Relaxed surfaces of Ba4CuAsS3 (P63/mmc)

Miller indices refer to the conventional cell with roughly a = 4.5 Å, c = 31.4 Å. A slab's termination, or an adsorbate's site, needn't be the most stable one. Unless it was free, the lattice is the bulk crystal's, which may come from another functional.

A (1 1 -2 16) slab (14 As, 56 Ba, 14 Cu and 42 S atoms), relaxed in r2SCAN with the first 54 atoms held:
126
Lattice="7.73 0 0 0 47.7336 0 0 0 25.1218" pbc="T T F"
Ba 0 0.412 10.862
S 6.442 21.361 10.937
Ba 0 24.278 10.862
S 1.288 45.228 10.937
Ba 5.153 18.441 11.008
Ba 2.577 42.308 11.008
Cu 1.288 3.588 11.08
As 6.442 3.588 11.08
S 3.865 15.521 11.08
As 1.288 27.455 11.08
Cu 6.442 27.455 11.08
S 3.865 39.388 11.08
S 1.288 9.682 11.223
Ba 2.577 12.602 11.152
S 6.442 33.549 11.223
Ba 5.153 36.469 11.152
Ba 0 6.765 11.297
Ba 0 30.631 11.297
Ba 3.865 22.609 12.343
Ba 3.865 46.476 12.343
S 2.577 19.692 12.418
S 5.153 43.559 12.418
Ba 1.288 16.772 12.489
Ba 6.442 40.639 12.489
As 2.577 1.919 12.561
Cu 5.153 1.919 12.561
Ba 6.442 10.933 12.633
S 0 13.852 12.561
Cu 2.577 25.786 12.561
As 5.153 25.786 12.561
Ba 1.288 34.8 12.633
S 0 37.719 12.561
S 5.153 8.013 12.704
S 2.577 31.88 12.704
Ba 3.865 5.095 12.779
Ba 3.865 28.962 12.779
Ba 0 20.94 13.824
Ba 0 44.807 13.824
S 6.442 18.023 13.899
S 1.288 41.89 13.899
Cu 1.288 0.25 14.042
As 6.442 0.25 14.042
S 3.865 12.183 14.042
Ba 5.153 15.103 13.97
As 1.288 24.117 14.042
Cu 6.442 24.117 14.042
S 3.865 36.05 14.042
Ba 2.577 38.97 13.97
Ba 2.577 9.264 14.114
Ba 5.153 33.131 14.114
S 1.288 6.344 14.185
S 6.442 30.21 14.185
Ba 0 3.426 14.26
Ba 0 27.293 14.26
Ba 0.121 3.68 7.996
Ba 7.609 27.547 7.996
S 1.415 0.894 8.124
S 6.315 24.761 8.124
As 6.521 6.951 8.224
Ba 5.018 21.886 8.193
As 1.209 30.817 8.224
Ba 2.712 45.753 8.193
Ba 2.461 16.09 8.332
S 3.768 18.984 8.26
Ba 5.269 39.957 8.332
S 3.962 42.851 8.26
Ba 7.692 10.264 8.444
S 1.216 13.163 8.405
Ba 0.038 34.131 8.444
S 6.514 37.03 8.405
Cu 1.068 6.521 8.51
Cu 6.662 30.387 8.51
Ba 3.874 2.064 9.46
Cu 5.239 5.252 9.547
S 2.603 23.028 9.524
Ba 3.856 25.931 9.46
Cu 2.491 29.119 9.547
S 5.127 46.895 9.524
As 2.696 5.198 9.608
Ba 1.322 20.12 9.61
As 5.034 29.065 9.608
Ba 6.408 43.987 9.61
Ba 6.484 14.282 9.741
S 0.039 17.201 9.656
Ba 1.246 38.148 9.741
S 7.691 41.068 9.656
Ba 3.96 8.405 9.786
S 5.223 11.325 9.777
Ba 3.77 32.272 9.786
S 2.507 35.192 9.777
S 2.507 16.38 15.344
Ba 3.77 19.3 15.336
S 5.223 40.247 15.344
Ba 3.96 43.167 15.336
Ba 1.246 13.423 15.381
Ba 6.484 37.29 15.381
Ba 6.408 7.585 15.512
S 7.691 10.503 15.466
As 5.034 22.507 15.514
Ba 1.322 31.451 15.512
S 0.039 34.37 15.466
As 2.696 46.374 15.514
S 5.127 4.676 15.598
Cu 2.491 22.452 15.574
S 2.603 28.543 15.598
Cu 5.239 46.319 15.574
Ba 3.874 1.774 15.662
Ba 3.856 25.641 15.662
Cu 6.662 21.184 16.612
Cu 1.068 45.051 16.612
S 6.514 14.542 16.717
Ba 0.038 17.441 16.678
S 1.216 38.409 16.717
Ba 7.692 41.307 16.678
Ba 5.269 11.614 16.79
Ba 2.461 35.481 16.79
Ba 2.712 5.819 16.929
S 3.962 8.721 16.862
As 1.209 20.754 16.898
Ba 5.018 29.686 16.929
S 3.768 32.587 16.862
As 6.521 44.621 16.898
S 1.415 2.944 16.998
S 6.315 26.811 16.998
Ba 0.121 0.158 17.126
Ba 7.609 24.024 17.126

A (10-16) slab (8 As, 32 Ba, 8 Cu and 24 S atoms), relaxed in r2SCAN:
72
Lattice="4.4629 0 0 0 39.2625 0 0 0 27.5292" pbc="T T F"
S 2.231 21.431 8.103
Ba 0 28.462 8.203
As 2.231 35.955 8.931
Ba 0 38.402 8.882
S 2.231 1.437 8.976
Ba 0 3.65 8.973
S 2.231 5.943 8.998
Ba 0 8.151 9.037
Ba 2.231 18.773 9.006
Cu 0 15.697 9.141
S 0 25.873 9.141
S 2.231 10.442 9.152
Ba 0 12.585 9.289
Ba 0 22.634 9.616
Ba 2.231 32.87 9.554
As 2.231 15.219 9.691
Cu 0 35.225 9.741
S 2.231 29.632 9.854
S 0 19.352 11.061
Ba 2.231 26.18 11.2
Cu 2.231 13.778 11.732
As 0 33.481 11.817
Ba 2.231 1.393 12.127
S 0 3.662 12.127
S 0 38.417 12.15
Ba 2.231 5.888 12.165
S 0 8.199 12.155
Ba 0 16.482 12.189
S 2.231 23.308 12.21
Ba 2.231 36.207 12.162
Ba 2.231 10.426 12.319
Ba 0 30.18 12.368
As 0 13.06 12.705
Cu 2.231 32.732 12.836
Ba 2.231 20.348 13.154
S 0 27.204 13.267
S 2.231 17.079 14.262
Ba 0 23.935 14.375
Cu 0 11.55 14.694
As 2.231 31.222 14.824
Ba 2.231 14.103 15.161
Ba 0 33.856 15.211
S 0 20.975 15.319
Ba 2.231 27.801 15.34
S 2.231 1.358 15.403
Ba 0 3.627 15.402
S 2.231 5.866 15.38
Ba 0 8.076 15.367
S 2.231 36.083 15.375
Ba 0 38.395 15.364
As 2.231 10.802 15.713
Cu 0 30.504 15.797
Ba 0 18.102 16.329
S 2.231 24.931 16.469
S 0 14.65 17.675
Cu 2.231 9.057 17.788
As 0 29.063 17.839
Ba 2.231 21.648 17.913
Ba 0 11.412 17.975
Ba 2.231 31.697 18.24
S 2.231 18.41 18.389
Cu 2.231 28.586 18.389
S 0 33.84 18.377
Ba 0 25.51 18.523
Ba 2.231 36.131 18.492
S 0 38.339 18.531
Ba 2.231 1.37 18.556
S 0 3.583 18.553
Ba 2.231 5.881 18.647
As 0 8.328 18.598
Ba 2.231 15.82 19.326
S 0 22.852 19.426

A (11-20) slab (10 As, 40 Ba, 10 Cu and 30 S atoms), relaxed in r2SCAN with the first 18 atoms held:
90
Lattice="7.73 0 0 0 31.6823 0 0 0 24.7258" pbc="T T F"
S 3.865 0 12.363
Ba 6.442 1.884 12.363
S 1.288 3.769 12.363
Ba 3.865 5.649 12.363
Cu 1.288 7.921 12.363
As 6.442 7.921 12.363
Ba 3.865 10.192 12.363
S 1.288 12.072 12.363
Ba 6.442 13.957 12.363
S 3.865 15.841 12.363
Ba 1.288 17.725 12.363
S 6.442 19.61 12.363
Ba 3.865 21.491 12.363
As 1.288 23.762 12.363
Cu 6.442 23.762 12.363
Ba 3.865 26.033 12.363
S 6.442 27.913 12.363
Ba 1.288 29.798 12.363
S 3.865 0 7.937
Ba 6.39 1.872 7.944
Ba 6.39 13.969 7.944
S 3.865 15.841 7.937
Ba 1.34 17.713 7.944
Ba 1.34 29.81 7.944
S 1.177 3.737 7.999
Ba 3.615 5.672 7.995
As 6.175 7.921 8.036
Ba 3.615 10.169 7.995
S 1.177 12.104 7.999
S 6.553 19.578 7.999
Ba 4.115 21.514 7.995
As 1.555 23.762 8.036
Ba 4.115 26.01 7.995
S 6.553 27.945 7.999
Cu 0.757 7.921 8.506
Cu 6.973 23.762 8.506
S 0 0 10.032
Ba 2.557 1.856 10.035
S 5.083 3.73 10.021
S 5.083 12.111 10.021
Ba 2.557 13.985 10.035
S 0 15.841 10.032
Ba 5.173 17.697 10.035
S 2.647 19.572 10.021
S 2.647 27.952 10.021
Ba 5.173 29.826 10.035
Ba 7.628 5.525 10.131
Ba 7.628 10.316 10.131
Ba 0.102 21.366 10.131
Ba 0.102 26.157 10.131
As 2.525 7.921 10.185
Cu 5.161 7.921 10.213
Cu 2.569 23.762 10.213
As 5.205 23.762 10.185
As 2.525 7.921 14.541
Cu 5.161 7.921 14.513
Cu 2.569 23.762 14.513
As 5.205 23.762 14.541
Ba 7.628 5.525 14.595
Ba 7.628 10.316 14.595
Ba 0.102 21.366 14.595
Ba 0.102 26.157 14.595
S 0 0 14.694
Ba 2.557 1.856 14.69
S 5.083 3.73 14.705
S 5.083 12.111 14.705
Ba 2.557 13.985 14.69
S 0 15.841 14.694
Ba 5.173 17.697 14.69
S 2.647 19.572 14.705
S 2.647 27.952 14.705
Ba 5.173 29.826 14.69
Cu 0.757 7.921 16.22
Cu 6.973 23.762 16.22
S 1.177 3.737 16.726
Ba 3.615 5.672 16.73
As 6.175 7.921 16.69
Ba 3.615 10.169 16.73
S 1.177 12.104 16.726
S 6.553 19.578 16.726
Ba 4.115 21.514 16.73
As 1.555 23.762 16.69
Ba 4.115 26.01 16.73
S 6.553 27.945 16.726
S 3.865 0 16.789
Ba 6.39 1.872 16.782
Ba 6.39 13.969 16.782
S 3.865 15.841 16.789
Ba 1.34 17.713 16.782
Ba 1.34 29.81 16.782

A (21-30) slab (16 As, 64 Ba, 16 Cu and 48 S atoms), relaxed in r2SCAN with the first 72 atoms held:
144
Lattice="11.8078 0 0 0 31.6823 0 0 0 29.9214" pbc="T T F"
S 0 3.769 12.282
Cu 0 7.921 12.282
S 0 12.072 12.282
Ba 0 17.725 12.282
As 0 23.762 12.282
Ba 0 29.798 12.282
S 2.53 0 12.769
Ba 2.53 5.649 12.769
Ba 2.53 10.192 12.769
S 2.53 15.841 12.769
Ba 2.53 21.491 12.769
Ba 2.53 26.033 12.769
Ba 5.06 1.884 13.256
As 5.06 7.921 13.256
Ba 5.06 13.957 13.256
S 5.06 19.61 13.256
Cu 5.06 23.762 13.256
S 5.06 27.913 13.256
S 7.591 3.769 13.743
Cu 7.591 7.921 13.743
S 7.591 12.072 13.743
Ba 7.591 17.725 13.743
As 7.591 23.762 13.743
Ba 7.591 29.798 13.743
S 10.121 0 14.23
Ba 10.121 5.649 14.23
Ba 10.121 10.192 14.23
S 10.121 15.841 14.23
Ba 10.121 21.491 14.23
Ba 10.121 26.033 14.23
Ba 0.843 1.884 14.717
As 0.843 7.921 14.717
Ba 0.843 13.957 14.717
S 0.843 19.61 14.717
Cu 0.843 23.762 14.717
S 0.843 27.913 14.717
S 3.374 3.769 15.204
Cu 3.374 7.921 15.204
S 3.374 12.072 15.204
Ba 3.374 17.725 15.204
As 3.374 23.762 15.204
Ba 3.374 29.798 15.204
S 5.904 0 15.691
Ba 5.904 5.649 15.691
Ba 5.904 10.192 15.691
S 5.904 15.841 15.691
Ba 5.904 21.491 15.691
Ba 5.904 26.033 15.691
Ba 8.434 1.884 16.178
As 8.434 7.921 16.178
Ba 8.434 13.957 16.178
S 8.434 19.61 16.178
Cu 8.434 23.762 16.178
S 8.434 27.913 16.178
S 10.964 3.769 16.665
Cu 10.964 7.921 16.665
S 10.964 12.072 16.665
Ba 10.964 17.725 16.665
As 10.964 23.762 16.665
Ba 10.964 29.798 16.665
S 1.687 0 17.152
Ba 1.687 5.649 17.152
Ba 1.687 10.192 17.152
S 1.687 15.841 17.152
Ba 1.687 21.491 17.152
Ba 1.687 26.033 17.152
Ba 4.217 1.884 17.639
As 4.217 7.921 17.639
Ba 4.217 13.957 17.639
S 4.217 19.61 17.639
Cu 4.217 23.762 17.639
S 4.217 27.913 17.639
As 1.304 23.762 8.194
Ba 3.562 21.406 8.516
Ba 3.562 26.117 8.516
S 5.964 19.433 9.003
S 5.964 28.09 9.003
Ba 8.424 17.561 9.455
Ba 8.424 29.962 9.455
As 8.501 23.762 9.603
Ba 11.075 21.622 9.701
Cu 6.177 23.762 9.651
Ba 11.075 25.901 9.701
S 10.964 0.102 9.988
S 10.964 15.739 9.988
S 1.776 19.717 10.335
S 1.776 27.807 10.335
Ba 1.617 1.998 10.481
Ba 1.617 13.844 10.481
Cu 1.772 23.762 10.489
Ba 4.234 17.781 10.847
Ba 4.234 29.742 10.847
S 4.186 3.822 10.992
Cu 4.308 7.921 11.043
S 4.186 12.019 10.992
As 4.225 23.762 10.971
Ba 6.689 5.595 11.343
Ba 6.689 10.246 11.343
Ba 6.863 21.294 11.288
Ba 6.863 26.229 11.288
S 6.791 15.904 11.352
S 6.791 31.62 11.352
S 9.369 19.55 11.685
S 9.369 27.974 11.685
Ba 9.315 1.805 11.843
Ba 9.315 14.036 11.843
As 9.215 7.921 11.898
Cu 9.271 23.762 11.874
Cu 6.754 7.921 18.047
As 6.81 23.762 18.024
Ba 6.71 17.646 18.078
Ba 6.71 29.878 18.078
S 6.656 3.709 18.236
S 6.656 12.132 18.236
S 9.234 0.062 18.57
Ba 9.162 5.453 18.633
Ba 9.162 10.388 18.633
S 9.234 15.779 18.57
Ba 9.336 21.437 18.578
Ba 9.336 26.087 18.578
S 0.031 19.663 18.929
Cu 11.717 23.762 18.878
S 0.031 27.86 18.929
As 11.8 7.921 18.95
Ba 11.791 1.94 19.074
Ba 11.791 13.901 19.074
Cu 2.445 7.921 19.432
Ba 2.6 17.839 19.441
Ba 2.6 29.685 19.441
S 2.441 3.875 19.586
S 2.441 11.966 19.586
S 5.06 15.943 19.933
S 5.06 31.581 19.933
Ba 4.95 5.781 20.22
Ba 4.95 10.06 20.22
As 7.524 7.921 20.318
Cu 9.848 7.921 20.27
Ba 7.601 1.72 20.466
Ba 7.601 14.121 20.466
S 10.061 3.592 20.918
S 10.061 12.249 20.918
Ba 0.655 5.565 21.405
Ba 0.655 10.276 21.405
As 2.913 7.921 21.728
